Relaxed crystal structures

TlMnF4 (C2/c), relaxed in PBE:
{"group": "I2/a", "cell": {"a": 5.799, "b": 5.446, "c": 12.779, "beta": 99}, "sites": [["Mn", "4d", 0.25, 0.25, 0.25], ["Tl", "4e", 0.25, 0.7324, 0.5], ["F", "8f", 0.4758, 0.4951, 0.2875], ["F", "8f", 0.2961, 0.148, 0.3899]]}
